Relaxed structures: Fm-3m BaO(100) on F-43m VFeSb(110)

3 cells of BaO(100) on 2 of VFeSb(110), with [011] along [1-10]; the film is strained by +4.0% and −1.9% in the plane and −0.5% along its normal. The learned potential PET-MAD placed the film on the substrate, for up to three pairs of terminations. DFT then relaxed up to 6 Å on each side of the interface, with the rest of the substrate held and the rest of the film rigid, and the same atoms of each slab alone.

The interface (21 Ba, 22 Fe, 21 O, 22 Sb and 22 V atoms), relaxed in r2SCAN+rVV10:
108
Lattice="4.0576 0 0 0 11.4766 0 0 0 53.76" pbc="T T F"
Sb 4.057 2.68 6.866
Sb 4.057 8.418 6.866
Fe 2.029 4.205 7.292
V 4.056 5.588 7.29
Fe 2.029 9.943 7.292
V 4.056 11.326 7.29
V 2.029 2.849 8.991
V 2.029 8.587 8.991
Fe 4.056 1.352 9.071
Fe 4.056 7.09 9.071
Sb 2.027 5.712 9.203
Sb 2.027 11.451 9.203
Sb 4.056 2.826 11.091
Sb 4.056 8.564 11.091
Fe 2.026 4.268 11.204
V 0.001 5.696 11.187
Fe 2.026 10.006 11.204
V 0.001 11.435 11.187
Sb 2.029 0 13.167
Fe 0 1.435 13.167
V 2.029 2.869 13.167
Sb 2.029 5.738 13.167
Fe 0 7.173 13.167
V 2.029 8.607 13.167
V 0 0 15.196
Sb 0 2.869 15.196
Fe 2.029 4.304 15.196
V 0 5.738 15.196
Sb 0 8.607 15.196
Fe 2.029 10.042 15.196
Sb 2.029 0 17.225
Fe 0 1.435 17.225
V 2.029 2.869 17.225
Sb 2.029 5.738 17.225
Fe 0 7.173 17.225
V 2.029 8.607 17.225
V 0 0 19.253
Sb 0 2.869 19.253
Fe 2.029 4.304 19.253
V 0 5.738 19.253
Sb 0 8.607 19.253
Fe 2.029 10.042 19.253
Sb 2.029 0 21.282
Fe 0 1.435 21.282
V 2.029 2.869 21.282
Sb 2.029 5.738 21.282
Fe 0 7.173 21.282
V 2.029 8.607 21.282
V 0.002 11.468 23.243
Sb 4.057 2.895 23.31
Fe 2.028 4.335 23.342
Sb 4.056 8.576 23.329
Fe 2.028 10.009 23.257
V 4.054 5.747 23.359
Sb 2.034 0.05 25.183
Fe 0.005 1.417 25.298
V 2.027 2.911 25.412
Sb 2.021 5.748 25.422
Fe 4.05 7.157 25.412
V 2.026 8.609 25.352
V 0.01 11.396 27.035
Fe 2.029 10.083 27.161
Fe 2.019 4.122 27.3
Sb 4.055 8.693 27.371
Sb 4.049 2.545 27.55
V 4.04 5.364 27.59
O 4.024 5.753 29.306
Ba 1.994 7.896 30.225
Ba 2.372 0.103 30.286
Ba 1.982 3.784 30.42
O 3.967 9.52 30.728
O 3.969 2.187 30.778
O 2.026 7.606 33.112
O 2.108 0.084 33.194
Ba 0.097 1.939 33.236
O 2.021 4.039 33.157
Ba 0.104 9.658 33.191
Ba 0 5.834 33.272
Ba 2.063 0.087 35.949
O 0.034 2 35.949
Ba 2.063 3.913 35.949
O 0.034 5.825 35.949
Ba 2.063 7.738 35.949
O 0.034 9.651 35.949
O 2.063 0.087 38.692
Ba 0.034 2 38.692
O 2.063 3.913 38.692
Ba 0.034 5.825 38.692
O 2.063 7.738 38.692
Ba 0.034 9.651 38.692
Ba 2.063 0.087 41.435
O 0.034 2 41.435
Ba 2.063 3.913 41.435
O 0.034 5.825 41.435
Ba 2.063 7.738 41.435
O 0.034 9.651 41.435
Ba 0.036 2.006 44.194
Ba 0.036 5.831 44.194
Ba 0.036 9.657 44.194
O 2.052 0.093 44.253
O 2.052 3.919 44.253
O 2.052 7.744 44.253
O 0.028 1.992 46.766
O 0.028 5.818 46.766
O 0.028 9.643 46.766
Ba 2.061 0.087 46.895
Ba 2.061 3.912 46.895
Ba 2.061 7.738 46.895

The strained slab of Fm-3m BaO(100) alone (21 Ba and 21 O atoms), relaxed in r2SCAN+rVV10:
42
Lattice="4.0576 0 0 0 11.4766 0 0 0 30.24" pbc="T T F"
Ba 2.04 0.116 6.926
Ba 2.037 3.941 6.927
Ba 2.033 7.767 6.925
O 4.052 2.042 7.054
O 0 5.867 7.053
O 4.055 9.693 7.053
O 2.043 0.121 9.549
O 2.044 7.772 9.548
Ba 0.016 2.036 9.626
O 2.045 3.947 9.55
Ba 0.015 5.862 9.625
Ba 0.02 9.686 9.625
Ba 2.053 0.123 12.383
O 0.024 2.035 12.383
Ba 2.053 3.948 12.383
O 0.024 5.861 12.383
Ba 2.053 7.774 12.383
O 0.024 9.687 12.383
O 2.053 0.123 15.126
Ba 0.024 2.035 15.126
O 2.053 3.948 15.126
Ba 0.024 5.861 15.126
O 2.053 7.774 15.126
Ba 0.024 9.687 15.126
Ba 2.053 0.123 17.869
O 0.024 2.035 17.869
Ba 2.053 3.948 17.869
O 0.024 5.861 17.869
Ba 2.053 7.774 17.869
O 0.024 9.687 17.869
Ba 0.027 2.041 20.628
Ba 0.027 5.867 20.628
Ba 0.027 9.692 20.628
O 2.043 0.129 20.687
O 2.043 3.954 20.687
O 2.043 7.78 20.687
O 0.018 2.028 23.2
O 0.018 5.853 23.2
O 0.018 9.679 23.2
Ba 2.051 0.123 23.329
Ba 2.051 3.948 23.329
Ba 2.051 7.774 23.329
